Relaxed crystal structures

LaFe4Co5Si4 (I4/mcm), relaxed in r2SCAN:
{"group": "I4/mcm", "cell": {"a": 7.797, "c": 11.622}, "sites": [["La", "4a", 0, 0, 0.25], ["Fe", "16k", 0.0681, 0.1997, 0], ["Co", "16l", 0.625, 0.125, 0.1794], ["Co", "4d", 0, 0.5, 0], ["Si", "16l", 0.1683, 0.6683, 0.1242]]}

Co2NiSi (Cmcm), relaxed in r2SCAN:
{"group": "Cmcm", "cell": {"a": 4.834, "b": 8.762, "c": 4.014}, "sites": [["Co", "8g", 0.2574, 0.0776, 0.25], ["Ni", "4c", 0, 0.8292, 0.25], ["Si", "4c", 0, 0.3229, 0.25]]}

LaFe3Si2 (P63/mmc), relaxed in r2SCAN:
{"group": "P6_3/mmc", "cell": {"a": 3.994, "c": 14.189}, "sites": [["La", "2b", 0, 0, 0.25], ["Fe", "2a", 0, 0, 0], ["Fe", "4f", "1/3", "2/3", 0.0659], ["Si", "4f", "1/3", "2/3", 0.5998]]}

ScCo4Si2 (P42/mnm), relaxed in r2SCAN:
{"group": "P4_2/mnm", "cell": {"a": 6.828, "c": 3.777}, "sites": [["Sc", "2b", 0, 0, 0.5], ["Co", "8i", 0.0943, 0.3489, 0], ["Si", "4g", 0.2152, 0.7848, 0]]}

LuCo4Si2 (P42/mnm), relaxed in r2SCAN:
{"group": "P4_2/mnm", "cell": {"a": 6.937, "c": 3.764}, "sites": [["Lu", "2b", 0, 0, 0.5], ["Co", "8i", 0.0908, 0.3484, 0], ["Si", "4g", 0.2165, 0.7835, 0]]}

MgCo4Si2 (P42/mnm), relaxed in r2SCAN:
{"group": "P4_2/mnm", "cell": {"a": 6.7, "c": 3.876}, "sites": [["Mg", "2b", 0, 0, 0.5], ["Co", "8i", 0.1032, 0.3502, 0], ["Si", "4g", 0.2159, 0.7841, 0]]}
